Relaxed point defects in TeS4Mg2Zn3 (P1)

Each is one defect in a periodic cell, named by the atoms that it adds and removes. Nearby atoms may have rearranged, and its site needn't be the most stable one. Unless it was free, the lattice is the bulk crystal's, which may come from another functional.

Mg in place of one S atom (Mg11S19Te5Zn15, charge +2), loosely relaxed in r2SCAN:
50
Lattice="-0.0165 8.9065 5.6858 -8.925 0.0345 5.6573 4.4786 -4.4333 8.4841" pbc="T T T"
S -0.898 2.682 2.705
Mg 1.036 1.967 4.026
Mg -4.476 0.241 4.433
Te -0.014 -0.032 5.645
S -1.815 5.226 5.614
Te -0.086 8.789 5.745
Mg -2.871 3.075 6.57
Zn -5.409 2.344 6.727
Mg 0.112 4.524 7.036
Mg -3.555 6.49 7.007
Zn -7.058 -1.008 7.215
Zn 1.886 -1.015 7.199
Zn -1.506 0.605 7.558
S 2.709 0.857 8.343
S -6.202 0.845 8.351
S -1.08 2.732 8.404
S 0.895 -2.693 8.519
Te -4.586 4.37 8.477
S -2.694 -0.993 8.557
S 0.865 6.213 8.59
S -2.745 8.131 8.632
Mg 1.005 1.977 9.649
Zn -0.938 -2.019 9.782
Zn -1.011 7.015 9.762
Mg -4.504 0.015 9.91
Zn 2.513 -3.518 10.007
Zn -2.707 3.502 10.093
Zn 2.527 5.401 10.068
Zn -6.415 5.524 10.079
Te -0.131 0.026 11.232
S -1.762 5.309 11.189
S -1.718 -3.61 11.266
S -5.46 -1.753 11.316
S -7.075 3.634 11.3
S 1.761 3.559 11.323
S -5.439 7.217 11.345
S -3.558 1.763 11.374
Zn 2.059 -0.549 12.293
Mg -3.518 -2.55 12.532
Zn 3.55 2.656 12.505
Mg -3.521 6.323 12.542
Zn -5.38 2.588 12.595
Mg -0.044 4.467 12.724
Zn -1.916 0.999 12.908
S -2.626 -0.886 14.085
S -0.991 2.722 14.169
Te -4.519 4.412 14.233
Mg -4.404 0.076 15.435
Zn -2.586 3.493 15.724
S -3.57 1.777 17.027

Mg in place of one S atom (Mg11S19Te5Zn15, charge +4), loosely relaxed in r2SCAN:
50
Lattice="-0.0165 8.9065 5.6858 -8.925 0.0345 5.6573 4.4786 -4.4333 8.4841" pbc="T T T"
S -0.888 2.68 2.77
Mg 1.002 1.914 4.138
Mg -4.567 0.047 4.302
Zn -2.396 3.366 4.266
S -1.916 5.306 5.565
Te -0.034 -0.027 5.74
S -3.583 1.874 5.712
Te -0.082 8.85 5.839
Mg -3.301 6.766 7.027
Mg -0.092 4.463 7.089
Zn -1.868 0.925 7.245
Zn 1.817 -1.009 7.251
Zn -4.962 2.235 7.487
S 2.646 0.89 8.346
S -2.71 -0.856 8.485
S -6.24 0.756 8.491
S -1.084 2.717 8.49
Te -4.649 4.592 8.462
S 0.864 -2.692 8.564
S 0.821 6.188 8.565
S -2.641 8.213 8.719
Zn -1.058 -1.974 9.647
Mg 0.894 1.973 9.678
Zn -2.666 3.596 9.932
Zn -0.921 7.03 9.856
Zn 2.494 -3.439 10.043
Mg -4.484 -0.095 9.974
Zn 2.434 5.398 10.044
Zn -6.524 5.502 10.167
S -1.69 -3.683 11.101
S -3.747 1.92 11.225
S -1.802 5.316 11.203
S 1.743 3.55 11.333
S -7.197 3.655 11.347
S -5.545 -1.771 11.351
Te -0.118 -0.127 11.357
S -5.482 7.174 11.365
Mg -3.804 -3.188 12.049
Zn -1.838 1.568 12.275
Zn -5.502 2.684 12.637
Mg -3.52 6.383 12.562
Zn 3.437 2.653 12.655
Mg -0.025 4.54 12.684
Zn -7.073 7.839 12.914
Mg 0.063 0.105 14.14
S -0.935 2.588 14.122
Te -4.532 4.454 14.238
Zn -2.628 3.41 15.631
Mg -4.882 0.349 15.812
S -3.613 1.878 17.113

Mg in place of one S atom (Mg11S19Te5Zn15, charge -2), loosely relaxed in r2SCAN:
50
Lattice="-0.0165 8.9065 5.6858 -8.925 0.0345 5.6573 4.4786 -4.4333 8.4841" pbc="T T T"
S -0.853 2.781 2.693
Mg 0.941 1.911 4.067
Zn -2.428 3.333 4.387
Mg -4.31 0.357 4.776
S -1.716 5.574 5.552
Te -8.878 0.101 5.709
Te 0.076 -0.078 5.753
Zn -5.696 2.056 6.398
Mg -3.079 2.52 6.637
Zn -2.374 0.03 6.689
Mg -0.067 4.531 6.994
Mg -3.464 6.498 6.98
Zn -7.035 -0.997 7.227
Zn 1.975 -1.027 7.213
S 2.638 0.935 8.341
S -1.118 2.785 8.371
Te -4.585 4.37 8.373
S -6.25 0.784 8.511
S 0.981 -2.69 8.553
S 0.884 6.186 8.552
S -2.684 8.156 8.631
S -2.619 -1.153 8.72
Mg 0.83 1.996 9.626
Zn -0.921 7.095 9.768
Zn -0.802 -1.945 9.912
Mg -4.428 0.005 9.903
Zn -2.651 3.605 9.964
Zn 2.557 5.441 10.042
Zn -6.419 5.454 10.015
Zn 2.623 -3.467 10.072
S -1.766 5.375 11.21
S -1.541 -3.649 11.328
S -5.348 -1.778 11.341
S -3.549 1.857 11.307
S -7.142 3.629 11.3
S 1.764 3.622 11.281
S -5.493 7.118 11.338
Te 0.06 0.04 11.357
Mg -3.292 -2.437 12.524
Zn -5.406 2.591 12.544
Zn 3.554 2.754 12.596
Mg -3.56 6.356 12.581
Mg -0.007 4.542 12.713
Zn -1.86 1.071 12.806
S -2.803 -0.614 14.047
S -0.934 2.792 14.145
Te -4.497 4.382 14.218
Mg -4.509 0.225 15.488
Zn -2.497 3.563 15.734
S -3.561 1.893 17.024

Mg in place of one S atom (Mg11S19Te5Zn15, charge -4), loosely relaxed in r2SCAN:
50
Lattice="-0.0165 8.9065 5.6858 -8.925 0.0345 5.6573 4.4786 -4.4333 8.4841" pbc="T T T"
S -0.916 2.75 2.875
Mg 0.947 1.855 4.159
Mg -4.574 0.034 4.253
Zn -2.144 3.525 5.017
Te -0.12 -0.201 5.573
S -3.612 1.653 5.801
Zn -1.367 5.555 5.942
Mg -3.531 6.492 6.772
Zn -5.308 2.673 7.006
Zn 1.796 -0.855 7.134
Zn -7.005 -0.889 7.177
Zn -1.848 0.874 7.159
Mg 0.149 4.11 7.246
S -2.68 -0.945 8.448
S 2.764 0.846 8.433
S -6.186 0.938 8.41
Zn -1.332 6.223 8.385
S 0.903 -2.602 8.476
S 1.113 6.253 8.524
S -2.832 8.234 8.461
Te -4.645 4.568 8.551
S -0.964 2.442 8.662
Zn -0.893 -1.767 9.77
Mg -4.43 0.074 9.83
Mg 1.018 1.817 9.867
Zn -2.698 3.52 9.895
Zn 2.546 -3.343 10.074
Zn -7.892 5.733 10.779
S -1.795 5.378 10.971
S -1.759 -3.492 11.164
S 1.694 3.786 11.159
S -5.365 -1.605 11.349
S -3.487 1.762 11.338
S -5.587 7.148 11.253
S -6.996 3.416 11.4
Te 0.162 -0.137 11.539
Mg -3.535 6.418 12.331
Mg -3.392 -2.333 12.551
Zn -5.295 2.523 12.623
Mg 3.351 2.778 12.598
Mg -0.1 4.66 12.565
Zn -1.779 1.036 12.794
S -0.994 2.877 14.014
S -2.568 -0.717 14.147
Te -4.455 4.512 14.108
Te -4.43 -4.164 14.21
Mg -4.389 0.063 15.595
Zn -2.576 3.571 15.611
Zn -6.256 5.617 15.676
S -3.635 1.971 16.877

Mg in place of one S atom (Mg11S19Te5Zn15, charge +3, atomic moments summing to 0.3 μB), loosely relaxed in r2SCAN:
50
Lattice="-0.0165 8.9065 5.6858 -8.925 0.0345 5.6573 4.4786 -4.4333 8.4841" pbc="T T T"
S -0.872 2.673 2.681
Mg -4.616 -0.241 4.052
Mg 0.984 1.917 4.067
Te -0.06 -0.056 5.647
S -1.731 5.218 5.607
Te -0.059 8.812 5.739
Mg -2.821 3.199 6.694
Mg -3.481 6.506 6.852
Zn -5.762 2.665 7.099
Mg 0.167 4.509 7.078
Zn -7.079 -0.982 7.222
Zn 1.876 -1.009 7.181
Zn -1.505 0.623 7.573
S 2.685 0.857 8.326
S -6.196 0.852 8.384
S 0.9 -2.684 8.507
S -1.048 2.73 8.451
Te -4.521 4.48 8.519
S -2.661 8.07 8.519
S -2.69 -0.978 8.568
S 0.898 6.225 8.601
Mg 1.023 1.946 9.698
Zn -0.911 -1.991 9.762
Zn -0.985 6.972 9.757
Mg -4.482 0.012 9.935
Zn 2.53 -3.478 9.967
Zn -2.657 3.477 10.133
Zn 2.546 5.407 10.082
Zn -6.497 5.49 10.128
S -1.769 -3.606 11.192
S -1.761 5.31 11.192
S -5.459 -1.742 11.321
Te -0.091 -0.016 11.298
S -7.082 3.589 11.294
S 1.773 3.565 11.331
S -3.556 1.767 11.376
S -5.46 7.146 11.385
Zn 2.128 -0.554 12.312
Mg -3.519 -2.55 12.524
Zn 3.583 2.701 12.481
Zn -5.384 2.574 12.592
Mg -3.492 6.319 12.574
Mg -0.032 4.486 12.712
Zn -1.897 1.04 12.885
S -2.664 -0.837 14.056
S -0.985 2.739 14.15
Te -4.544 4.409 14.208
Mg -4.448 0.103 15.425
Zn -2.628 3.479 15.664
S -3.559 1.776 17.019

Mg in place of one S atom (Mg11S19Te5Zn15, charge +1, atomic moments summing to 0.5 μB), relaxed in r2SCAN:
50
Lattice="-0.0165 8.9065 5.6858 -8.925 0.0345 5.6573 4.4786 -4.4333 8.4841" pbc="T T T"
S -0.853 2.712 2.633
Mg 0.994 1.985 4.022
Zn -2.438 3.513 4.049
Mg -4.472 0.364 4.515
Te -0.007 -0.044 5.639
S -1.8 5.347 5.599
Te -0.059 8.826 5.731
Mg -2.96 2.946 6.509
Zn -5.489 2.158 6.638
Mg 0.051 4.545 6.995
Mg -3.531 6.489 7.011
Zn -7.063 -1.025 7.208
Zn 1.896 -1.012 7.198
Zn -1.442 0.588 7.593
S 2.692 0.89 8.323
S -6.257 0.798 8.421
S -1.091 2.731 8.389
Te -4.589 4.335 8.424
S 0.907 -2.688 8.521
S -2.689 -0.986 8.56
S 0.855 6.196 8.585
S -2.763 8.16 8.651
Mg 0.996 1.988 9.672
Zn -1.024 7.021 9.745
Zn -0.907 -1.968 9.812
Mg -4.501 0.028 9.919
Zn 2.55 -3.509 10.019
Zn -6.401 5.522 10.038
Zn -2.729 3.517 10.062
Zn 2.531 5.407 10.062
S -1.767 5.31 11.182
S -1.7 -3.591 11.259
S -5.448 -1.75 11.316
Te -0.026 0.019 11.275
S 1.771 3.582 11.325
S -7.092 3.654 11.289
S -5.437 7.218 11.321
S -3.547 1.778 11.374
Mg -3.489 -2.518 12.529
Mg -3.524 6.345 12.527
Zn -5.389 2.609 12.572
Zn 3.52 2.614 12.576
Mg -0.038 4.474 12.726
Zn -1.869 0.986 12.879
S -2.651 -0.845 14.084
S -0.984 2.731 14.172
Te -4.516 4.433 14.212
Mg -4.416 0.132 15.427
Zn -2.581 3.517 15.723
S -3.573 1.816 17.025

Mg in place of one S atom (Mg11S19Te5Zn15, charge -1, atomic moments summing to 0.5 μB), relaxed in r2SCAN:
50
Lattice="-0.0165 8.9065 5.6858 -8.925 0.0345 5.6573 4.4786 -4.4333 8.4841" pbc="T T T"
Te 0.005 0.022 0.054
S -0.92 2.765 2.789
Mg 0.998 1.919 4.044
Zn -2.535 3.617 4.284
Mg -4.291 0.32 4.771
S -1.741 5.503 5.568
Te 0.108 -0.065 5.727
Zn -5.576 2.352 6.439
Mg -2.969 2.512 6.621
Zn -2.338 0.015 6.7
Mg -0.004 4.551 7.015
Mg -3.493 6.501 6.999
Zn -7.032 -0.969 7.222
Zn 1.97 -1.039 7.216
S -1.099 2.802 8.345
S -6.194 0.873 8.382
S 2.668 0.897 8.356
Te -4.586 4.378 8.395
S 0.973 -2.705 8.558
S 0.901 6.218 8.557
S -2.692 8.142 8.646
S -2.627 -1.18 8.689
Mg 0.861 1.996 9.59
Zn -0.92 7.088 9.777
Zn -0.829 -2.003 9.893
Mg -4.44 0.011 9.855
Zn -2.638 3.582 9.968
Zn 2.552 5.424 10.045
Zn -6.392 5.466 10.043
Zn 2.6 -3.475 10.091
S -1.762 5.362 11.203
S -5.368 -1.763 11.308
Te -0.027 0.059 11.307
S -3.56 1.84 11.299
S -7.117 3.628 11.308
S 1.757 3.594 11.28
S -1.552 -3.654 11.373
S -5.475 7.142 11.36
Mg -3.368 -2.48 12.504
Zn -5.396 2.574 12.561
Zn 3.535 2.711 12.576
Mg -3.565 6.296 12.587
Mg -0.013 4.521 12.713
Zn -1.909 1.077 12.828
S -2.812 -0.675 14.047
S -0.954 2.775 14.156
Te -4.496 4.352 14.249
Mg -4.511 0.17 15.534
Zn -2.502 3.543 15.77
S -3.558 1.857 17.05

Mg in place of one S atom (Mg11S19Te5Zn15, charge -3, atomic moments summing to 0.4 μB), loosely relaxed in r2SCAN:
50
Lattice="-0.0165 8.9065 5.6858 -8.925 0.0345 5.6573 4.4786 -4.4333 8.4841" pbc="T T T"
S -0.963 2.77 2.908
Mg 0.934 1.849 4.154
Mg -4.566 0.089 4.279
Zn -2.399 3.795 4.736
Te -0.129 -0.205 5.57
S -3.567 1.794 5.742
Zn -1.293 5.535 6.021
Mg -3.563 6.39 6.889
Zn -5.299 2.674 7.008
Zn 1.786 -0.866 7.129
Zn -1.845 0.936 7.111
Zn -7.002 -0.879 7.196
Mg 0.375 4.267 7.404
S -2.689 -0.897 8.402
S 2.764 0.843 8.417
S -6.186 0.947 8.406
S 0.89 -2.617 8.478
Zn -1.315 6.267 8.484
S -2.851 8.212 8.485
Te 4.423 -4.296 8.586
S -0.955 2.553 8.564
Te -4.686 4.533 8.624
S 1.141 6.305 8.622
Zn -0.95 -1.815 9.71
Mg -4.438 0.056 9.836
Mg 0.986 1.828 9.786
Zn -2.688 3.507 9.898
Zn 2.502 -3.343 10.105
Zn -7.804 5.707 10.765
S -1.772 5.369 10.958
S -1.77 -3.508 11.162
S 1.717 3.72 11.17
S -3.489 1.759 11.332
S -5.589 7.18 11.268
S -5.356 -1.628 11.371
Te 0.053 -0.101 11.432
S -7.009 3.424 11.406
Mg -3.523 6.422 12.318
Mg 3.429 2.681 12.511
Mg -3.423 -2.418 12.587
Zn -5.286 2.521 12.614
Mg -0.083 4.626 12.567
Zn -1.835 1.018 12.825
S -0.947 2.821 14.029
S -2.579 -0.772 14.147
Te -4.427 4.503 14.106
Mg -4.404 0.024 15.571
Zn -2.54 3.542 15.609
Zn -6.207 5.575 15.723
S -3.579 1.902 16.868

Mg in place of one Te atom (Mg11S20Te4Zn15, charge +2), loosely relaxed in r2SCAN:
50
Lattice="-0.0165 8.9065 5.6858 -8.925 0.0345 5.6573 4.4786 -4.4333 8.4841" pbc="T T T"
S -0.938 2.784 2.867
Mg 1.025 1.921 4.056
Mg -4.407 0.106 4.184
Zn -2.601 3.525 4.392
S -1.67 5.526 5.587
Te -0.021 0.004 5.703
S -3.506 1.816 5.718
Mg -0.593 7.719 6.68
Zn -5.382 2.598 6.907
Mg -3.63 6.348 6.871
Mg 0.004 4.385 7.054
Zn -6.718 -0.952 7.205
Zn 1.873 -0.941 7.214
Zn -1.898 0.978 7.255
S -6.146 0.889 8.379
S 2.731 0.889 8.381
S 0.864 6.325 8.408
S -2.547 8.074 8.359
S 0.867 -2.634 8.54
S -2.648 -0.846 8.512
S -0.967 2.714 8.52
Te -4.501 4.42 8.55
Mg 0.999 1.939 9.738
Zn -0.981 -1.838 9.837
Zn -0.902 7.031 9.864
Mg -4.435 -0.013 9.971
Zn -6.379 5.44 10.035
Zn 2.394 -3.177 10.124
Zn -2.593 3.458 10.051
S -1.727 5.326 11.19
S -5.368 7.2 11.245
S -1.773 -3.563 11.269
S -7.111 3.626 11.307
S 1.802 3.665 11.323
S -5.417 -1.784 11.42
Te -0.032 0.023 11.411
S -3.565 1.788 11.388
Zn 3.573 2.708 12.443
Zn -5.4 2.603 12.586
Mg -3.433 6.416 12.559
Mg -0.036 4.48 12.748
Mg -3.604 -2.789 12.751
Zn -1.99 0.912 12.896
S -1.052 2.716 14.128
S -2.71 -0.967 14.165
Te -4.528 4.486 14.168
Mg -4.434 0.123 15.528
Zn -2.598 3.565 15.674
Zn -6.322 5.497 15.718
S -3.525 1.876 17.037

Mg in place of one Te atom (Mg11S20Te4Zn15, charge +4), relaxed in r2SCAN:
50
Lattice="-0.0165 8.9065 5.6858 -8.925 0.0345 5.6573 4.4786 -4.4333 8.4841" pbc="T T T"
S -0.93 2.84 2.864
Mg 1.02 1.918 4.028
Mg -4.466 0.122 4.25
Zn -2.663 3.454 4.328
S -1.686 5.586 5.607
Te 0.009 0.045 5.717
S -3.489 1.817 5.713
Zn -5.345 2.623 6.879
Mg -3.734 6.391 6.886
Mg 0.04 4.285 7.007
Mg -0.778 7.287 7.025
Zn 1.934 -0.853 7.209
Zn -1.881 0.987 7.255
Zn -6.497 -1.151 7.412
S -6.215 0.896 8.27
S 2.762 0.945 8.392
S 0.861 6.288 8.401
S -2.542 8.145 8.359
S 0.957 -2.589 8.47
S -2.652 -0.818 8.499
S -0.993 2.733 8.505
Te -4.492 4.426 8.538
Zn -0.897 -1.783 9.707
Mg 0.978 1.976 9.678
Mg -4.466 0.151 9.85
Zn -2.589 3.487 10.044
Zn -6.367 5.408 10.025
Zn -0.85 7.047 9.988
Zn 2.204 -3.035 10.274
S -1.645 -3.539 11.142
S -1.717 5.331 11.188
S -5.395 7.18 11.241
S -5.395 -1.639 11.332
S -7.089 3.603 11.267
S 1.791 3.674 11.325
Te -0.031 0.061 11.376
S -3.556 1.824 11.369
Mg -3.216 -2.101 12.224
Zn 3.377 2.32 12.155
Mg -3.401 6.449 12.529
Zn -5.391 2.613 12.564
Mg -0.037 4.524 12.753
Zn -1.956 1.027 12.882
S -1.07 2.792 14.108
Te -4.521 4.519 14.124
S -2.629 -0.848 14.16
Mg -4.402 0.148 15.488
Zn -2.635 3.601 15.643
Zn -6.117 5.44 15.856
S -3.508 1.896 17.032

Mg in place of one Te atom (Mg11S20Te4Zn15, charge -2), relaxed in r2SCAN:
50
Lattice="-0.0165 8.9065 5.6858 -8.925 0.0345 5.6573 4.4786 -4.4333 8.4841" pbc="T T T"
S -0.94 2.898 2.976
Mg -4.296 0.098 4.059
Mg 1.029 1.979 4.054
Zn -2.524 3.678 4.485
Te -0.047 -0.007 5.657
S -3.513 1.849 5.682
S -1.627 5.55 5.673
Mg -0.656 8.003 6.365
Zn -7.092 -0.533 6.811
Zn -5.396 2.567 6.933
Mg -3.52 6.364 6.942
Mg 0.012 4.479 7.13
Zn 1.83 -1.03 7.175
Zn -1.937 0.956 7.192
S -2.456 8.077 8.307
S 2.733 0.841 8.355
S 0.74 -2.635 8.53
S -2.684 -0.832 8.523
S -6.092 0.933 8.472
S -0.994 2.674 8.48
S 0.913 6.265 8.513
Te -4.493 4.412 8.565
Zn 3.063 -2.825 9.454
Mg 0.963 1.873 9.691
Zn -0.92 6.979 9.745
Zn -1.033 -1.918 9.856
Mg -4.472 -0.046 10.008
Zn -2.582 3.445 10.054
Zn -6.34 5.542 10.068
Zn 2.471 5.463 10.052
S 1.678 3.593 11.198
S -1.752 5.314 11.209
S -5.266 7.271 11.227
S -1.809 -3.572 11.338
S -5.422 -1.822 11.418
Te -0.021 -0.027 11.402
S -3.542 1.768 11.424
S -7.086 3.67 11.353
Zn 3.912 3.377 12.241
Zn -5.384 2.625 12.624
Mg -3.464 6.417 12.569
Mg -0.004 4.475 12.715
Zn -1.932 0.873 12.927
Mg -3.938 -3.151 13.14
S -2.688 -1.009 14.134
S -0.969 2.689 14.137
Te -4.488 4.48 14.226
Mg -4.399 0.062 15.528
Zn -2.509 3.541 15.716
S -3.442 1.793 16.945

Mg in place of one Te atom (Mg11S20Te4Zn15, charge -4), loosely relaxed in r2SCAN:
50
Lattice="-0.0165 8.9065 5.6858 -8.925 0.0345 5.6573 4.4786 -4.4333 8.4841" pbc="T T T"
S -0.928 2.842 2.969
Mg -4.412 0.017 4.133
Mg 1.011 1.994 4.102
Zn -2.541 3.503 4.504
Te -0.087 -0.011 5.718
S -3.625 1.741 5.709
Zn -7.558 -0.198 5.839
S -1.729 5.349 5.82
Zn -6.106 1.688 6.397
Mg -0.566 7.415 7.03
Mg -3.62 6.17 7.095
Zn 1.875 -0.944 7.209
Zn -2.007 0.948 7.206
Mg -0.071 4.268 7.198
S 2.689 0.927 8.43
S 0.994 -2.615 8.522
S -2.674 -0.845 8.543
Te -4.648 4.131 8.485
S -2.596 7.838 8.529
S -6.25 0.848 8.585
S -1.022 2.57 8.629
S 0.676 5.996 8.739
Zn 3.766 -3.21 9.223
Zn -0.811 -1.821 9.696
Mg -4.473 0.134 9.929
Mg 1.031 2.01 9.877
Zn -2.704 3.537 10.035
Zn -6.288 5.447 9.981
Zn -1.069 6.871 10.012
Zn 2.495 5.493 10.155
S -1.635 -3.466 11.105
S -5.364 7.16 11.208
S -5.439 -1.621 11.305
Te 0.023 0.021 11.435
S -7.126 3.655 11.423
S -1.833 5.221 11.433
S -3.552 1.845 11.453
S 1.879 3.652 11.459
Zn -5.409 2.635 12.648
Mg -3.594 6.44 12.621
Mg -3.556 -2.634 12.651
Mg 0.082 4.533 12.825
Zn -1.869 1.077 12.919
S -2.725 -0.69 14.065
S -0.902 2.769 14.215
Te -4.542 4.489 14.284
Mg -4.447 0.094 15.591
Zn -2.537 3.551 15.739
S -3.469 1.844 16.996
Zn -4.693 3.729 18.242

Mg in place of one Te atom (Mg11S20Te4Zn15, charge +3, atomic moments summing to 0.3 μB), relaxed in r2SCAN:
50
Lattice="-0.0165 8.9065 5.6858 -8.925 0.0345 5.6573 4.4786 -4.4333 8.4841" pbc="T T T"
S -0.929 2.812 2.855
Mg 1.02 1.926 4.039
Mg -4.42 0.106 4.209
Zn -2.619 3.495 4.354
S -1.687 5.534 5.61
Te -0.004 0.024 5.698
S -3.494 1.821 5.702
Mg -0.661 7.532 6.811
Zn -5.346 2.627 6.882
Mg -3.676 6.368 6.887
Mg 0.025 4.345 7.039
Zn 1.914 -0.884 7.203
Zn -1.885 0.991 7.241
Zn -6.652 -1.028 7.294
S -6.184 0.922 8.305
S 2.752 0.927 8.38
S 0.856 6.307 8.404
S -2.547 8.086 8.373
S 0.948 -2.606 8.501
S -2.64 -0.827 8.492
S -0.979 2.727 8.509
Te -4.498 4.425 8.55
Zn -0.904 -1.787 9.744
Mg 0.993 1.969 9.704
Mg -4.448 0.104 9.868
Zn -0.88 7.039 9.91
Zn -2.585 3.487 10.045
Zn -6.371 5.429 10.036
Zn 2.331 -3.147 10.204
S -1.669 -3.54 11.17
S -1.721 5.337 11.192
S -5.393 7.203 11.244
S -5.41 -1.678 11.332
S -7.103 3.619 11.287
S 1.804 3.68 11.325
Te -0.016 0.05 11.39
S -3.559 1.819 11.369
Zn 3.447 2.463 12.301
Mg -3.327 -2.286 12.367
Mg -3.426 6.44 12.538
Zn -5.394 2.617 12.568
Mg -0.029 4.519 12.751
Zn -1.951 1.011 12.873
S -1.048 2.772 14.122
Te -4.518 4.507 14.14
S -2.645 -0.856 14.159
Mg -4.42 0.144 15.508
Zn -2.621 3.588 15.654
Zn -6.227 5.475 15.763
S -3.514 1.893 17.038

Mg in place of one Te atom (Mg11S20Te4Zn15, charge +1, atomic moments summing to 0.5 μB), loosely relaxed in r2SCAN:
50
Lattice="-0.0165 8.9065 5.6858 -8.925 0.0345 5.6573 4.4786 -4.4333 8.4841" pbc="T T T"
S -0.961 2.858 2.918
Mg -4.395 0.139 4.13
Mg 0.983 1.942 4.052
Zn -2.604 3.589 4.422
S -1.672 5.57 5.572
Te -0.051 -0.007 5.686
S -3.52 1.831 5.715
Mg -0.626 7.83 6.636
Zn -5.413 2.582 6.888
Mg -3.605 6.353 6.898
Mg -0.035 4.418 7.021
Zn 1.81 -0.975 7.223
Zn -1.92 0.979 7.249
Zn -6.574 -1.041 7.328
S -6.146 0.882 8.416
S 2.714 0.87 8.372
S 0.833 6.367 8.367
S -2.58 8.071 8.366
S -2.667 -0.852 8.514
S -0.964 2.716 8.507
Te -4.503 4.39 8.542
S 0.849 -2.645 8.582
Mg 0.999 1.93 9.747
Zn 2.781 -3.124 9.837
Zn -0.997 7.06 9.82
Zn -1.004 -1.875 9.871
Mg -4.432 -0.036 10.018
Zn -2.589 3.449 10.048
Zn -6.382 5.442 10.014
Zn 2.583 5.445 10.069
S -1.703 5.314 11.184
S -5.358 7.21 11.238
S -1.849 -3.561 11.317
S -7.117 3.635 11.311
S 1.822 3.641 11.309
S -5.453 -1.803 11.438
Te -0.056 0.015 11.413
S -3.571 1.787 11.406
Zn 3.773 2.928 12.492
Mg -3.414 6.404 12.541
Zn -5.421 2.599 12.597
Mg 0.01 4.481 12.75
Mg -3.81 -3.004 12.903
Zn -1.998 0.88 12.918
S -2.752 -1.029 14.144
S -1.033 2.704 14.121
Te -4.525 4.489 14.165
Mg -4.438 0.104 15.527
Zn -2.561 3.564 15.68
S -3.486 1.842 16.974

Mg in place of one Te atom (Mg11S20Te4Zn15, charge -3, atomic moments summing to 0.4 μB), loosely relaxed in r2SCAN:
50
Lattice="-0.0165 8.9065 5.6858 -8.925 0.0345 5.6573 4.4786 -4.4333 8.4841" pbc="T T T"
S -0.899 2.895 2.986
Mg -4.435 0.014 4.129
Mg 1.048 1.984 4.102
Zn -2.578 3.505 4.509
Te -0.083 -0.008 5.709
S -3.615 1.73 5.711
Zn -7.583 -0.111 5.772
S -1.732 5.37 5.799
Zn -6.046 1.737 6.433
Mg -0.641 7.439 6.989
Mg -3.647 6.157 7.084
Zn 1.861 -0.938 7.206
Zn -1.98 0.953 7.226
Mg -0.067 4.283 7.191
S 2.682 0.934 8.42
S -2.662 -0.855 8.53
Te -4.657 4.122 8.49
S -2.624 7.823 8.533
S 1.047 -2.622 8.551
S -6.276 0.765 8.552
S -1.009 2.591 8.635
S 0.69 6.063 8.672
Zn 3.715 -3.196 9.572
Zn -0.8 -1.824 9.687
Mg -4.483 0.077 9.926
Mg 1.041 2.014 9.884
Zn -2.702 3.53 10.041
Zn -6.271 5.448 10
Zn -1.049 6.875 9.993
Zn 2.487 5.493 10.105
S -1.654 -3.47 11.093
S -5.448 7.207 11.237
S -5.417 -1.694 11.358
Te 0.01 0.018 11.437
S -3.574 1.823 11.431
S -7.13 3.661 11.41
S -1.816 5.231 11.418
S 1.94 3.659 11.458
Zn -5.414 2.637 12.634
Mg -3.605 6.46 12.587
Mg -3.49 -2.592 12.654
Mg 0.112 4.544 12.82
Zn -1.901 1.072 12.903
S -2.739 -0.692 14.094
S -0.899 2.763 14.18
Te -4.546 4.496 14.255
Mg -4.46 0.155 15.581
Zn -2.524 3.572 15.672
S -3.425 1.86 16.961
Zn -4.704 3.433 18.294

Mg in place of one Te atom (Mg11S20Te4Zn15, charge -5, atomic moments summing to 0.4 μB), loosely relaxed in r2SCAN:
50
Lattice="-0.0165 8.9065 5.6858 -8.925 0.0345 5.6573 4.4786 -4.4333 8.4841" pbc="T T T"
S -0.905 2.826 2.901
Mg 0.991 1.972 4.068
Mg -4.523 0.056 4.245
Zn -2.374 3.487 4.569
Te -0.046 -0.038 5.717
S -3.572 1.78 5.721
S -1.725 5.457 5.788
Zn -7.473 -0.253 5.914
Zn -6.032 1.674 6.353
Mg -0.122 4.291 7.149
Mg -3.606 6.243 7.102
Mg -0.645 7.503 7.062
Zn 1.927 -0.988 7.199
Zn -1.962 0.975 7.177
S 2.711 0.909 8.408
S 0.961 -2.606 8.516
S -2.665 -0.825 8.525
Te -4.621 4.175 8.466
S -6.217 0.884 8.578
S -1.015 2.582 8.625
S -2.664 7.86 8.644
S 0.633 6.021 8.706
Zn 3.764 -3.293 9.087
Zn -0.822 -1.8 9.702
Mg 1.025 1.975 9.842
Mg -4.465 0.13 9.917
Zn -2.702 3.536 10.03
Zn -6.312 5.415 9.972
Zn -1.086 6.867 10.032
Zn 2.445 5.495 10.114
S -1.66 -3.48 11.083
S -5.384 7.094 11.25
S -5.413 -1.65 11.265
S -3.538 1.837 11.443
S -7.151 3.628 11.413
S 1.811 3.657 11.381
S -1.829 5.205 11.448
Te 0.08 -0.004 11.453
Zn -5.41 2.629 12.632
Mg -3.577 6.427 12.636
Mg -3.517 -2.668 12.657
Zn 4.051 3.806 12.829
Mg 0.094 4.515 12.836
Zn -1.826 1.064 12.901
S -2.707 -0.693 14.034
S -0.923 2.773 14.225
Te -4.562 4.478 14.282
Mg -4.403 0.089 15.574
Zn -2.581 3.52 15.769
S -3.488 1.824 17.019
